Relaxed point defects in Li3PaS4 (P2/c)

Each is one defect in a periodic cell, named by the atoms that it adds and removes. Nearby atoms may have rearranged, and its site needn't be the most stable one. Unless it was free, the lattice is the bulk crystal's, which may come from another functional.

Mo in place of one Pa atom (Li18MoPa5S24, charge +1), loosely relaxed in r2SCAN:
48
Lattice="-6.4967 7.6234 -0.0119 2.2986 7.6234 -6.2664 -4.1981 -7.6234 -6.2784" pbc="T T T"
Li -2.551 0.705 -10.894
Pa -5.726 2.704 -10.945
Li -5.728 6.555 -10.907
S -1.194 2.966 -9.648
S -4.731 8.786 -9.585
S -4.615 0.93 -9.455
S -7.861 2.898 -9.353
S -7.899 6.666 -9.361
S -4.758 4.617 -9.312
Pa -0.301 4.903 -7.965
Li -3.661 -4.711 -7.897
Li -6.729 0.862 -7.938
Li -3.597 2.692 -7.865
Li -3.615 -0.793 -7.835
Li -3.586 10.501 -7.788
Pa -6.942 4.883 -7.747
Li -7 8.447 -7.73
Li -3.514 6.633 -7.627
S -2.47 4.65 -6.369
S 0.79 6.654 -6.405
S -5.877 10.541 -6.356
S -5.883 -4.645 -6.262
S -5.854 -0.91 -6.291
S -5.771 6.67 -6.322
S -2.527 -2.963 -6.205
S -2.623 0.968 -6.249
S -2.606 8.603 -6.226
S -2.515 12.31 -6.237
S -9.035 1.181 -6.11
S -6.055 2.953 -6.042
Li -4.691 -2.702 -4.796
Li -4.677 0.766 -4.791
Li -1.474 6.74 -4.768
Li -1.533 -0.905 -4.731
Mo -8.02 2.524 -4.716
Pa -1.508 2.729 -4.743
Li -4.774 8.404 -4.722
Li -4.762 12.544 -4.738
Li -4.851 4.921 -4.626
S -7.032 4.648 -3.258
S -0.433 1.008 -3.195
S -3.661 2.987 -3.165
S -0.544 4.716 -3.157
S -3.813 -0.932 -3.087
S -3.786 6.705 -3.043
Li -6.021 6.751 -1.805
Li -2.674 0.886 -1.584
Pa -2.684 4.946 -1.557

Mo in place of one Pa atom (Li18MoPa5S24, charge -1, atomic moments summing to 1.8 μB), loosely relaxed in r2SCAN:
48
Lattice="-6.4967 7.6234 -0.0119 2.2986 7.6234 -6.2664 -4.1981 -7.6234 -6.2784" pbc="T T T"
Pa -5.72 2.685 -10.954
Li -5.782 6.941 -10.955
Li -2.372 0.803 -10.921
S -4.6 0.902 -9.509
S -1.302 2.889 -9.506
S -4.691 8.764 -9.543
S -7.874 2.902 -9.409
S -4.75 4.591 -9.331
S -7.916 6.605 -9.334
Pa -0.322 4.824 -7.992
Li -3.627 2.672 -7.864
Li -6.828 8.481 -7.918
Li -3.604 10.397 -7.873
Li -3.629 -4.802 -7.797
Li -3.587 -0.781 -7.843
Li -6.984 0.943 -7.689
Pa -6.912 4.815 -7.73
Li -3.562 6.704 -7.75
S -2.465 4.655 -6.35
S 0.755 6.609 -6.424
S -5.897 -4.646 -6.279
S -5.826 -0.937 -6.305
S -5.752 6.646 -6.334
S -5.855 10.551 -6.301
S -2.524 12.28 -6.261
S -2.528 -2.959 -6.195
S -2.607 0.955 -6.23
S -5.951 2.884 -6.175
S -2.596 8.572 -6.237
S -9.091 1.161 -6.146
Li -1.391 6.728 -4.821
Li -4.7 -2.767 -4.746
Li -1.542 -0.903 -4.733
Li -4.863 0.839 -4.724
Mo -8.008 2.692 -4.688
Pa -1.511 2.721 -4.742
Li -4.854 4.863 -4.686
Li -4.775 8.37 -4.727
Li -4.746 12.531 -4.732
S -7.041 4.657 -3.318
S -0.444 0.984 -3.188
S -3.655 2.984 -3.164
S -3.8 -0.968 -3.106
S -0.543 4.698 -3.145
S -3.813 6.699 -3.037
Li -2.678 0.808 -1.592
Pa -2.693 4.947 -1.564
Li -5.915 7.004 -1.542

Mo in place of one Pa atom (Li18MoPa5S24, charge -3, atomic moments summing to 3.5 μB), loosely relaxed in r2SCAN:
48
Lattice="-6.4967 7.6234 -0.0119 2.2986 7.6234 -6.2664 -4.1981 -7.6234 -6.2784" pbc="T T T"
Li -2.324 0.82 -10.968
Pa -5.719 2.683 -10.965
Li -5.747 7.023 -10.961
S -4.582 0.915 -9.515
S -1.317 2.907 -9.516
S -4.713 8.713 -9.512
S -7.871 2.891 -9.405
S -4.758 4.596 -9.329
S -7.927 6.585 -9.317
Pa -0.311 4.823 -7.978
Li -3.684 6.963 -7.969
Li -6.744 8.486 -7.997
Li -3.579 2.682 -7.867
Li -3.63 10.336 -7.946
Li -3.618 -0.771 -7.828
Li -3.618 -4.908 -7.736
Pa -6.923 4.816 -7.72
Li -7.047 0.895 -7.626
S -2.465 4.663 -6.359
S 0.735 6.607 -6.393
S -5.879 -4.696 -6.261
S -5.786 -0.951 -6.316
S -5.765 6.642 -6.33
S -5.849 10.552 -6.299
S -2.516 12.254 -6.253
S -2.558 -2.959 -6.206
S -2.62 0.95 -6.23
S -9.082 1.093 -6.156
S -5.953 2.898 -6.169
S -2.592 8.553 -6.232
Li -1.411 6.709 -4.797
Li -4.716 -2.758 -4.744
Li -1.551 -0.887 -4.71
Li -4.928 0.861 -4.682
Pa -1.527 2.725 -4.695
Mo -8.028 2.837 -4.709
Li -4.851 4.851 -4.67
Li -4.783 8.356 -4.718
Li -4.756 12.507 -4.728
S -0.432 0.948 -3.164
S -3.705 2.928 -3.159
S -6.995 4.666 -3.247
S -0.484 4.711 -3.154
S -3.776 -0.97 -3.112
S -3.795 6.704 -3.085
Li -2.668 0.809 -1.595
Pa -2.665 4.913 -1.615
Li -5.859 7.022 -1.465

Mo in place of one Pa atom (Li18MoPa5S24, charge -2, atomic moments summing to 2.6 μB), loosely relaxed in r2SCAN:
48
Lattice="-6.4967 7.6234 -0.0119 2.2986 7.6234 -6.2664 -4.1981 -7.6234 -6.2784" pbc="T T T"
Li -2.306 0.811 -10.953
Pa -5.722 2.674 -10.951
Li -5.769 7.048 -10.929
S -4.58 0.903 -9.516
S -1.32 2.922 -9.504
S -4.692 8.711 -9.505
S -7.877 2.892 -9.411
S -4.756 4.588 -9.335
S -7.947 6.591 -9.322
Pa -0.309 4.821 -7.987
Li -6.716 8.474 -8.018
Li -3.595 2.687 -7.881
Li -3.651 6.87 -7.914
Li -3.643 10.319 -7.938
Li -3.587 -0.778 -7.827
Li -3.607 -4.905 -7.731
Pa -6.922 4.812 -7.722
Li -7.055 0.928 -7.616
S -2.463 4.647 -6.353
S 0.742 6.609 -6.399
S -5.904 -4.656 -6.283
S -5.797 -0.955 -6.326
S -5.759 6.645 -6.327
S -5.85 10.544 -6.287
S -2.514 12.252 -6.266
S -2.562 -2.946 -6.224
S -2.625 0.958 -6.225
S -9.094 1.084 -6.163
S -5.944 2.905 -6.18
S -2.588 8.55 -6.227
Li -1.384 6.716 -4.827
Li -4.701 -2.766 -4.736
Li -1.541 -0.91 -4.719
Li -4.954 0.849 -4.669
Pa -1.515 2.721 -4.742
Mo -8.028 2.827 -4.707
Li -4.871 4.857 -4.68
Li -4.775 8.361 -4.726
Li -4.739 12.524 -4.734
S -0.445 0.97 -3.195
S -3.652 2.971 -3.164
S -6.992 4.676 -3.239
S -0.544 4.687 -3.151
S -3.775 -0.963 -3.114
S -3.799 6.695 -3.047
Li -2.671 0.799 -1.588
Pa -2.688 4.935 -1.58
Li -5.885 7.04 -1.467

Mo in place of one Pa atom (Li18MoPa5S24, atomic moments summing to 0.9 μB), loosely relaxed in r2SCAN:
48
Lattice="-6.4967 7.6234 -0.0119 2.2986 7.6234 -6.2664 -4.1981 -7.6234 -6.2784" pbc="T T T"
Li -2.414 0.78 -10.952
Li -5.827 6.777 -11.014
Pa -5.721 2.697 -10.948
S -1.237 2.922 -9.601
S -4.608 0.917 -9.486
S -4.681 8.705 -9.533
S -7.886 2.915 -9.416
S -4.761 4.598 -9.317
S -7.913 6.641 -9.347
Pa -0.307 4.859 -7.993
Li -3.661 2.677 -7.861
Li -3.627 -4.774 -7.811
Li -3.601 -0.782 -7.849
Li -6.994 8.438 -7.779
Li -3.557 10.468 -7.796
Li -6.952 0.942 -7.739
Pa -6.946 4.845 -7.738
Li -3.525 6.62 -7.653
S -2.462 4.643 -6.368
S 0.767 6.62 -6.423
S -5.898 -4.635 -6.276
S -5.845 -0.924 -6.301
S -5.764 6.664 -6.336
S -5.875 10.531 -6.349
S -2.522 12.305 -6.261
S -2.539 -2.934 -6.227
S -2.617 0.971 -6.246
S -2.595 8.587 -6.239
S -9.052 1.187 -6.087
S -6.023 2.909 -6.115
Li -4.708 -2.72 -4.8
Li -1.541 -0.905 -4.767
Li -4.716 0.811 -4.829
Li -1.405 6.746 -4.802
Pa -1.504 2.729 -4.724
Li -4.842 4.889 -4.684
Li -4.766 8.375 -4.727
Li -4.734 12.539 -4.729
Mo -7.939 2.57 -4.555
S -7.034 4.606 -3.32
S -0.442 0.987 -3.196
S -3.661 2.977 -3.172
S -0.541 4.707 -3.159
S -3.807 -0.958 -3.105
S -3.814 6.701 -3.038
Li -2.678 0.847 -1.591
Pa -2.685 4.943 -1.574
Li -5.915 6.982 -1.578
